Relaxed point defects in GaAl2N3 (P3m1)

Each is one defect in a periodic cell, named by the atoms that it adds and removes. Nearby atoms may have rearranged, and its site needn't be the most stable one. Unless it was free, the lattice is the bulk crystal's, which may come from another functional.

Si in place of one Al atom (Al35Ga18N54Si, charge -1), loosely relaxed in r2SCAN:
108
Lattice="9.3956 0 0 4.6978 8.1368 0 0 0 15.1575" pbc="T T T"
Ga 3.136 1.806 0.013
Ga 6.271 7.236 0.013
Ga 9.395 7.238 0.012
N 6.274 1.799 1.943
N 9.415 1.792 1.921
N 4.685 4.523 1.917
N 7.838 4.508 1.945
N 10.976 4.522 1.925
N 12.529 7.211 1.925
N 3.14 1.796 1.965
N 6.273 7.223 1.965
N 9.392 7.231 1.973
Ga 7.855 0.885 2.564
Ga 3.136 3.609 2.609
Ga 6.247 3.62 2.585
Ga 9.421 3.595 2.566
Ga 4.702 6.321 2.61
Ga 10.965 6.321 2.609
Ga 1.562 0.9 2.683
Ga 4.715 0.908 2.658
Ga 7.832 6.305 2.658
N 7.882 0.834 4.502
N 9.484 3.601 4.507
N 6.162 3.673 4.502
N 1.599 0.886 4.603
N 4.763 0.925 4.622
N 3.138 3.619 4.576
N 4.702 6.326 4.581
N 7.848 6.262 4.621
N 10.975 6.322 4.582
Al 3.132 1.797 5.148
Al 4.674 4.534 5.146
Al 10.984 4.508 5.142
Al 6.273 7.237 5.149
Al 12.548 7.219 5.141
Al 6.39 1.92 5.209
Al 7.795 4.352 5.212
Al 9.398 7.231 5.161
Si 8.845 2.125 5.336
N 9.388 1.81 7.042
N 10.944 4.521 7.05
N 12.515 7.243 7.049
N 3.123 1.815 7.059
N 6.216 1.806 7.123
N 4.681 4.526 7.056
N 7.805 4.559 7.129
N 6.251 7.231 7.059
N 9.384 7.236 7.067
Al 1.563 0.904 7.586
Al 4.673 0.905 7.642
Al 3.122 3.616 7.63
Al 4.692 6.336 7.63
Al 7.816 6.349 7.643
Al 10.95 6.335 7.628
Al 7.793 0.914 7.651
Al 6.251 3.623 7.654
Al 9.369 3.643 7.652
N 1.554 0.913 9.507
N 4.681 0.905 9.545
N 7.825 0.91 9.54
N 3.123 3.623 9.531
N 9.391 3.621 9.541
N 4.689 6.335 9.531
N 7.823 6.346 9.546
N 10.955 6.334 9.531
N 6.251 3.626 9.552
Al 3.116 1.809 10.107
Al 6.247 1.812 10.111
Al 9.392 1.809 10.114
Al 4.686 4.526 10.115
Al 7.818 4.532 10.111
Al 10.956 4.525 10.114
Al 6.254 7.245 10.107
Al 9.385 7.238 10.119
Al 12.52 7.234 10.113
N 3.122 1.808 12.002
N 6.255 1.807 12.008
N 9.392 1.807 12.006
N 4.689 4.523 12.008
N 7.824 4.524 12.008
N 10.955 4.523 12.006
N 6.257 7.236 12.002
N 9.39 7.233 12.011
N 12.52 7.233 12.006
Al 1.565 0.904 12.594
Al 4.691 0.905 12.593
Al 7.825 0.907 12.588
Al 3.126 3.614 12.587
Al 6.26 3.619 12.588
Al 9.391 3.619 12.588
Al 4.697 6.334 12.588
Al 7.825 6.333 12.594
Al 10.955 6.333 12.591
N 1.578 0.9 14.48
N 4.699 0.905 14.485
N 7.833 0.905 14.476
N 3.134 3.61 14.472
N 6.267 3.618 14.478
N 9.4 3.619 14.476
N 4.707 6.336 14.473
N 7.833 6.332 14.486
N 10.957 6.336 14.476
Ga 6.266 1.809 15.15
Ga 9.409 1.805 15.137
Ga 4.695 4.526 15.134
Ga 10.972 4.526 15.136
Ga 12.531 7.228 15.137
Ga 7.834 4.523 15.151

Si in place of one Al atom (Al35Ga18N54Si, charge +1), relaxed in r2SCAN:
108
Lattice="9.3956 0 0 4.6978 8.1368 0 0 0 15.1575" pbc="T T T"
Ga 9.399 1.81 0
Ga 4.701 4.523 0
N 3.127 1.804 1.95
N 6.262 1.804 1.951
N 9.393 1.805 1.954
N 4.695 4.517 1.96
N 7.827 4.516 1.951
N 10.957 4.517 1.951
N 6.261 7.23 1.951
N 9.393 7.229 1.957
N 12.524 7.23 1.951
Ga 1.565 0.899 2.605
Ga 4.694 0.902 2.606
Ga 7.824 0.899 2.605
Ga 3.127 3.612 2.606
Ga 6.262 3.612 2.607
Ga 9.392 3.616 2.605
Ga 4.694 6.327 2.607
Ga 7.826 6.324 2.606
Ga 10.959 6.324 2.606
N 1.569 0.904 4.579
N 4.699 0.907 4.584
N 7.829 0.904 4.58
N 3.131 3.616 4.585
N 6.267 3.616 4.585
N 9.397 3.62 4.579
N 4.699 6.332 4.585
N 7.83 6.328 4.584
N 10.964 6.328 4.584
Al 9.396 1.808 5.129
Al 4.697 4.52 5.147
Al 9.395 7.232 5.148
Al 3.131 1.806 5.152
Al 6.264 1.807 5.152
Al 7.831 4.519 5.152
Al 10.96 4.52 5.153
Al 6.265 7.233 5.152
Al 12.526 7.233 5.153
N 9.393 1.806 7.028
N 4.695 4.518 7.048
N 9.393 7.231 7.05
N 3.124 1.802 7.063
N 6.267 1.802 7.063
N 7.833 4.515 7.063
N 10.954 4.516 7.063
N 6.262 7.237 7.063
N 12.525 7.237 7.063
Al 1.551 0.912 7.608
Al 4.698 0.9 7.627
Al 7.843 0.911 7.608
Al 3.134 3.617 7.627
Al 6.261 3.617 7.627
Al 9.396 3.599 7.608
Al 4.698 6.325 7.627
Al 7.832 6.33 7.626
Al 10.958 6.33 7.627
N 4.7 0.904 9.528
N 3.135 3.618 9.524
N 6.265 3.618 9.524
N 4.7 6.328 9.524
N 7.832 6.331 9.528
N 10.964 6.33 9.528
N 1.473 0.962 9.552
N 7.925 0.96 9.553
N 9.398 3.508 9.552
Al 3.136 1.826 10.118
Al 6.259 1.825 10.118
Si 9.396 1.808 10.12
Al 4.698 4.52 10.115
Al 7.811 4.516 10.118
Al 10.98 4.515 10.118
Al 6.25 7.22 10.118
Al 9.396 7.232 10.12
Al 12.541 7.22 10.118
N 9.394 1.806 11.896
N 3.129 1.806 12
N 6.264 1.806 12
N 4.696 4.518 12.004
N 7.828 4.517 12
N 10.959 4.517 12.001
N 6.261 7.232 12
N 9.394 7.231 12.006
N 12.526 7.231 12.001
Al 1.582 0.895 12.585
Al 4.698 0.901 12.596
Al 7.814 0.895 12.585
Al 3.135 3.618 12.599
Al 6.261 3.618 12.599
Al 9.396 3.634 12.586
Al 4.698 6.325 12.599
Al 7.832 6.33 12.596
Al 10.959 6.33 12.597
N 1.561 0.91 14.467
N 4.701 0.906 14.484
N 7.84 0.91 14.467
N 3.135 3.618 14.484
N 6.266 3.619 14.485
N 9.399 3.61 14.467
N 4.701 6.33 14.485
N 7.833 6.331 14.484
N 10.964 6.331 14.484
Ga 3.134 1.811 15.149
Ga 6.268 1.811 15.149
Ga 7.832 4.521 15.149
Ga 10.965 4.521 15.15
Ga 6.266 7.235 15.149
Ga 12.532 7.235 15.15
Ga 9.399 7.235 15.155

Si in place of one Al atom (Al35Ga18N54Si, charge +1), relaxed in HSE06:
108
Lattice="9.3956 0 0 4.6978 8.1368 0 0 0 15.1575" pbc="T T T"
Ga 9.398 1.81 0.006
Ga 4.701 4.522 -0.001
N 3.128 1.804 1.951
N 6.262 1.804 1.951
N 9.393 1.805 1.958
N 4.695 4.517 1.957
N 7.828 4.517 1.95
N 10.958 4.517 1.95
N 6.261 7.231 1.951
N 9.393 7.229 1.956
N 12.525 7.231 1.95
Ga 1.566 0.9 2.609
Ga 4.696 0.902 2.608
Ga 7.825 0.9 2.609
Ga 3.128 3.613 2.609
Ga 6.263 3.613 2.608
Ga 9.393 3.617 2.609
Ga 4.695 6.327 2.608
Ga 7.827 6.325 2.608
Ga 10.96 6.326 2.608
N 1.57 0.905 4.58
N 4.7 0.907 4.581
N 7.83 0.905 4.579
N 3.133 3.616 4.582
N 6.268 3.616 4.582
N 9.398 3.619 4.579
N 4.7 6.331 4.582
N 7.83 6.33 4.582
N 10.966 6.329 4.581
Al 3.132 1.807 5.149
Al 6.264 1.807 5.148
Al 9.396 1.807 5.131
Al 4.698 4.519 5.144
Al 7.83 4.52 5.148
Al 10.961 4.52 5.148
Al 6.264 7.232 5.148
Al 9.396 7.232 5.145
Al 12.528 7.233 5.148
N 9.393 1.805 7.033
N 4.695 4.517 7.048
N 9.393 7.229 7.049
N 3.122 1.801 7.062
N 6.266 1.801 7.062
N 7.833 4.515 7.061
N 10.952 4.514 7.061
N 6.261 7.236 7.062
N 12.524 7.237 7.061
Al 1.551 0.91 7.608
Al 4.697 0.899 7.624
Al 7.842 0.911 7.608
Al 3.133 3.617 7.624
Al 6.261 3.617 7.624
Al 9.394 3.6 7.608
Al 4.697 6.325 7.624
Al 7.832 6.33 7.624
Al 10.958 6.329 7.624
N 4.701 0.906 9.528
N 3.135 3.618 9.524
N 6.265 3.62 9.524
N 4.701 6.33 9.524
N 7.833 6.331 9.529
N 10.963 6.332 9.528
N 1.471 0.964 9.557
N 7.928 0.961 9.557
N 9.399 3.506 9.556
Al 3.137 1.826 10.116
Al 6.259 1.827 10.116
Si 9.395 1.809 10.119
Al 4.697 4.521 10.112
Al 7.812 4.516 10.116
Al 10.98 4.516 10.116
Al 6.252 7.22 10.116
Al 9.396 7.234 10.119
Al 12.541 7.219 10.115
N 9.393 1.805 11.894
N 3.126 1.805 12.002
N 6.263 1.806 12.001
N 4.694 4.517 12.005
N 7.827 4.516 12.001
N 10.958 4.516 12.001
N 6.259 7.231 12.001
N 9.392 7.229 12.008
N 12.527 7.231 12
Al 1.581 0.893 12.587
Al 4.697 0.9 12.597
Al 7.813 0.894 12.587
Al 3.134 3.617 12.6
Al 6.259 3.617 12.6
Al 9.394 3.634 12.586
Al 4.697 6.323 12.6
Al 7.831 6.328 12.597
Al 10.96 6.329 12.597
N 1.56 0.911 14.47
N 4.701 0.907 14.486
N 7.842 0.911 14.47
N 3.135 3.618 14.488
N 6.267 3.618 14.487
N 9.398 3.607 14.469
N 4.701 6.33 14.487
N 7.832 6.331 14.486
N 10.966 6.331 14.486
Ga 7.833 4.521 15.15
Ga 10.964 4.521 15.15
Ga 12.532 7.236 15.15
Ga 3.134 1.81 15.15
Ga 6.268 1.81 15.15
Ga 6.266 7.235 15.151
Ga 9.399 7.234 15.154

Si in place of one Al atom (Al35Ga18N54Si, atomic moments summing to 0.6 μB), relaxed in HSE06:
108
Lattice="9.3956 0 0 4.6978 8.1368 0 0 0 15.1575" pbc="T T T"
Ga 9.398 1.809 0.007
Ga 4.7 4.521 0.005
Ga 9.398 7.234 0.002
N 3.131 1.806 1.956
N 6.265 1.806 1.956
N 9.396 1.807 1.96
N 4.698 4.519 1.964
N 7.831 4.519 1.957
N 10.961 4.519 1.956
N 6.264 7.232 1.957
N 9.396 7.231 1.962
N 12.528 7.232 1.957
Ga 1.568 0.901 2.607
Ga 4.698 0.903 2.608
Ga 7.827 0.901 2.607
Ga 3.13 3.614 2.609
Ga 6.265 3.614 2.609
Ga 9.395 3.617 2.608
Ga 4.698 6.328 2.61
Ga 7.829 6.326 2.608
Ga 10.962 6.326 2.609
N 1.569 0.902 4.593
N 4.699 0.905 4.598
N 7.829 0.902 4.594
N 3.131 3.615 4.6
N 6.266 3.615 4.6
N 9.396 3.618 4.594
N 4.699 6.331 4.6
N 7.829 6.327 4.598
N 10.964 6.327 4.598
Al 9.395 1.806 5.133
Al 3.131 1.805 5.153
Al 6.263 1.805 5.154
Al 4.697 4.518 5.15
Al 7.829 4.519 5.154
Al 10.96 4.519 5.154
Al 6.264 7.232 5.154
Al 9.394 7.231 5.151
Al 12.526 7.231 5.154
N 9.392 1.805 7.038
N 3.123 1.8 7.071
N 6.267 1.801 7.072
N 4.694 4.517 7.058
N 7.833 4.514 7.072
N 10.952 4.515 7.072
N 6.261 7.236 7.072
N 9.393 7.229 7.058
N 12.525 7.237 7.072
Al 1.551 0.911 7.604
Al 4.697 0.899 7.623
Al 7.843 0.91 7.605
Al 3.133 3.616 7.623
Al 6.26 3.616 7.623
Al 9.395 3.598 7.605
Al 4.697 6.324 7.624
Al 7.832 6.329 7.622
Al 10.957 6.329 7.623
N 4.699 0.903 9.526
N 3.135 3.618 9.522
N 6.264 3.618 9.522
N 4.699 6.327 9.523
N 7.832 6.331 9.526
N 10.964 6.33 9.526
N 1.472 0.961 9.551
N 7.927 0.961 9.552
N 9.397 3.506 9.552
Al 3.136 1.826 10.114
Al 6.258 1.825 10.114
Si 9.397 1.808 10.114
Al 4.697 4.519 10.113
Al 7.81 4.516 10.115
Al 10.979 4.515 10.115
Al 6.249 7.218 10.115
Al 9.396 7.232 10.118
Al 12.54 7.219 10.115
N 9.392 1.805 11.882
N 3.126 1.804 11.993
N 6.263 1.805 11.993
N 4.694 4.517 11.999
N 7.828 4.515 11.993
N 10.957 4.515 11.993
N 6.26 7.231 11.993
N 9.393 7.229 12.001
N 12.526 7.23 11.993
Al 1.58 0.893 12.588
Al 4.697 0.9 12.599
Al 7.813 0.893 12.589
Al 3.133 3.616 12.602
Al 6.26 3.616 12.602
Al 9.395 3.632 12.589
Al 4.697 6.323 12.602
Al 7.831 6.328 12.6
Al 10.959 6.328 12.6
N 1.559 0.909 14.462
N 4.7 0.906 14.479
N 7.84 0.909 14.463
N 3.134 3.617 14.481
N 6.265 3.617 14.481
N 9.398 3.607 14.463
N 4.7 6.329 14.481
N 7.831 6.329 14.48
N 10.964 6.329 14.48
Ga 3.132 1.809 15.155
Ga 6.267 1.809 15.155
Ga 7.832 4.52 15.155
Ga 10.964 4.52 15.155
Ga 6.265 7.234 15.155
Ga 12.531 7.234 15.155

Si in place of one Al atom (Al35Ga18N54Si, charge -1), loosely relaxed in HSE06:
108
Lattice="9.3956 0 0 4.6978 8.1368 0 0 0 15.1575" pbc="T T T"
N 3.123 1.807 1.942
N 10.954 4.523 1.949
N 6.257 7.236 1.942
N 12.519 7.233 1.949
N 6.254 1.808 1.953
N 9.39 1.807 1.951
N 4.688 4.523 1.95
N 7.822 4.524 1.952
N 9.389 7.232 1.955
Ga 1.563 0.903 2.608
Ga 4.688 0.904 2.609
Ga 7.822 0.905 2.604
Ga 3.124 3.614 2.601
Ga 6.256 3.618 2.604
Ga 9.388 3.618 2.603
Ga 4.693 6.332 2.601
Ga 7.821 6.331 2.61
Ga 10.953 6.33 2.609
N 1.578 0.9 4.563
N 4.702 0.904 4.57
N 7.835 0.903 4.563
N 3.133 3.612 4.556
N 6.266 3.618 4.564
N 9.403 3.616 4.563
N 4.704 6.335 4.556
N 7.835 6.33 4.572
N 10.961 6.333 4.566
Al 9.407 1.801 5.142
Al 4.692 4.524 5.135
Al 10.968 4.522 5.143
Al 12.53 7.227 5.143
Al 3.136 1.805 5.164
Al 6.266 1.806 5.151
Al 7.833 4.518 5.152
Al 6.268 7.231 5.165
Al 9.394 7.234 5.168
N 3.144 1.803 7.049
N 6.278 1.799 7.036
N 9.415 1.791 7.018
N 4.681 4.526 7.01
N 7.841 4.503 7.037
N 10.972 4.522 7.026
N 6.271 7.216 7.049
N 12.528 7.216 7.026
N 9.393 7.228 7.063
Al 7.86 0.89 7.604
Al 3.137 3.61 7.638
Al 6.245 3.624 7.607
Al 9.423 3.593 7.606
Al 4.705 6.325 7.639
Al 10.966 6.324 7.64
Al 1.573 0.898 7.706
Al 4.716 0.91 7.681
Al 7.833 6.306 7.681
N 7.895 0.841 9.474
N 1.643 0.861 9.543
N 3.14 3.617 9.53
N 9.488 3.587 9.479
N 6.157 3.676 9.454
N 4.706 6.329 9.534
N 10.979 6.322 9.537
N 4.771 0.924 9.569
N 7.854 6.257 9.569
Al 3.136 1.786 10.1
Al 4.672 4.537 10.107
Al 10.986 4.505 10.108
Al 6.286 7.24 10.102
Al 9.396 7.233 10.116
Al 12.553 7.22 10.107
Al 6.376 1.924 10.169
Al 7.785 4.362 10.171
Si 8.813 2.145 10.318
N 3.125 1.818 12.017
N 9.379 1.815 12.002
N 4.684 4.525 12.019
N 10.942 4.519 12.016
N 6.248 7.227 12.017
N 9.385 7.234 12.025
N 12.516 7.248 12.016
N 6.213 1.804 12.083
N 7.806 4.562 12.087
Al 1.564 0.904 12.525
Al 4.669 0.903 12.599
Al 7.787 0.915 12.619
Al 3.123 3.617 12.586
Al 6.255 3.621 12.613
Al 9.366 3.649 12.619
Al 4.691 6.335 12.586
Al 10.95 6.335 12.584
Al 7.816 6.353 12.6
N 1.551 0.918 14.455
N 4.682 0.907 14.506
N 7.824 0.913 14.506
N 3.124 3.626 14.49
N 6.253 3.627 14.511
N 9.39 3.624 14.506
N 4.689 6.337 14.489
N 7.823 6.348 14.507
N 10.957 6.337 14.489
Ga 3.114 1.812 15.136
Ga 6.248 1.816 15.148
Ga 9.395 1.813 15.149
Ga 4.687 4.531 15.149
Ga 7.819 4.537 15.148
Ga 10.958 4.53 15.149
Ga 12.522 7.238 15.149
Ga 6.254 7.253 15.136
Ga 9.39 7.241 15.154
